Relaxed structures: I4/mmm In(001) on I4/mmm Ca2ZnN2(001)

5 cells of In(001) on 4 of Ca2ZnN2(001), with [2-10] along [010]; the film is strained by −3.6% and −3.6% in the plane and +7.7% along its normal. The learned potential PET-MAD placed the film on the substrate, for up to three pairs of terminations. DFT then relaxed up to 6 Å on each side of the interface, with the rest of the substrate held and the rest of the film rigid, and the same atoms of each slab alone.

The interface (Ca32In25N32Zn16), relaxed in r2SCAN+rVV10:
105
Lattice="7.1265 0 0 0 7.1265 0 0 0 50.4" pbc="T T F"
Ca 0.001 0.002 7.428
Ca 3.565 0.002 7.428
Ca 0.001 3.565 7.428
Ca 3.565 3.565 7.428
N 1.78 1.784 7.669
N 5.343 1.784 7.669
N 1.78 5.347 7.669
N 5.343 5.347 7.669
Zn 1.783 1.784 9.496
Zn 5.346 1.784 9.496
Zn 1.783 5.347 9.496
Zn 5.346 5.347 9.496
N 1.784 1.78 11.316
N 5.347 1.78 11.316
N 1.784 5.343 11.316
N 5.347 5.343 11.316
Ca 0 3.562 11.518
Ca 3.564 3.562 11.518
Ca 0 7.126 11.518
Ca 3.564 7.126 11.518
Ca 1.782 1.782 13.685
Ca 5.345 1.782 13.685
Ca 1.782 5.345 13.685
Ca 5.345 5.345 13.685
N 0 0 13.898
N 3.563 0 13.898
N 0 3.563 13.898
N 3.563 3.563 13.898
Zn 0 0 15.724
Zn 3.563 0 15.724
Zn 0 3.563 15.724
Zn 3.563 3.563 15.724
N 0 0 17.55
N 3.563 0 17.55
N 0 3.563 17.55
N 3.563 3.563 17.55
Ca 1.782 1.782 17.763
Ca 5.345 1.782 17.763
Ca 1.782 5.345 17.763
Ca 5.345 5.345 17.763
Ca 0 0 19.95
Ca 3.563 0 19.95
Ca 0 3.563 19.95
Ca 3.563 3.563 19.95
N 1.782 1.782 20.163
N 5.345 1.782 20.163
N 1.782 5.345 20.163
N 5.345 5.345 20.163
Zn 1.782 1.782 21.989
Zn 5.345 1.782 21.989
Zn 1.782 5.345 21.989
Zn 5.345 5.345 21.989
N 1.782 1.782 23.815
N 5.345 1.782 23.815
N 1.782 5.345 23.815
N 5.345 5.345 23.815
Ca 0 0 24.028
Ca 3.563 0 24.028
Ca 0 3.563 24.028
Ca 3.563 3.563 24.028
Ca 1.782 1.782 26.208
Ca 5.345 1.782 26.202
Ca 1.782 5.346 26.199
Ca 5.345 5.346 26.208
N 0.002 0.002 26.412
N 3.561 3.562 26.412
N 7.126 3.566 26.413
N 3.565 7.125 26.412
Zn 0.022 3.577 28.233
Zn 3.553 3.586 28.233
Zn 0.013 7.108 28.233
Zn 3.544 7.117 28.233
N 3.548 0.007 30.065
N 0.02 3.565 30.065
N 3.568 3.586 30.065
N 0 7.113 30.065
Ca 5.347 1.785 30.171
Ca 1.784 1.785 30.329
Ca 1.784 5.349 30.346
Ca 5.347 5.349 30.329
In 3.837 0.188 32.537
In 6.944 0.278 32.538
In 3.75 3.296 32.536
In 6.856 3.383 32.536
In 1.783 5.349 33.571
In 5.34 1.789 35.049
In 2.653 0.42 35.614
In 0.9 3.162 35.615
In 3.972 4.477 35.614
In 6.712 6.23 35.613
In 0.359 1.086 38.159
In 3.21 2.511 38.159
In 6.061 3.937 38.159
In 1.785 5.362 38.159
In 4.635 6.787 38.159
In 2.497 0.367 40.656
In 5.348 1.792 40.656
In 1.072 3.217 40.656
In 3.923 4.643 40.656
In 6.773 6.068 40.656
In 0.359 1.084 43.145
In 3.21 2.51 43.145
In 6.06 3.935 43.145
In 1.785 5.36 43.145
In 4.635 6.785 43.145

The strained slab of I4/mmm In(001) alone (In25), relaxed in r2SCAN+rVV10:
25
Lattice="7.1265 0 0 0 7.1265 0 0 0 23.04" pbc="T T F"
In 0.335 1.071 6.382
In 3.186 2.495 6.383
In 6.036 3.918 6.381
In 1.757 5.346 6.38
In 4.611 6.769 6.382
In 2.476 0.354 8.915
In 5.326 1.78 8.919
In 1.051 3.205 8.92
In 3.901 4.631 8.916
In 6.752 6.055 8.918
In 0.361 1.087 11.514
In 3.212 2.512 11.514
In 6.062 3.938 11.514
In 1.786 5.363 11.514
In 4.637 6.788 11.514
In 2.499 0.368 14.011
In 5.349 1.793 14.011
In 1.073 3.218 14.011
In 3.924 4.644 14.011
In 6.775 6.069 14.011
In 0.361 1.085 16.5
In 3.211 2.511 16.5
In 6.062 3.936 16.5
In 1.786 5.361 16.5
In 4.637 6.787 16.5
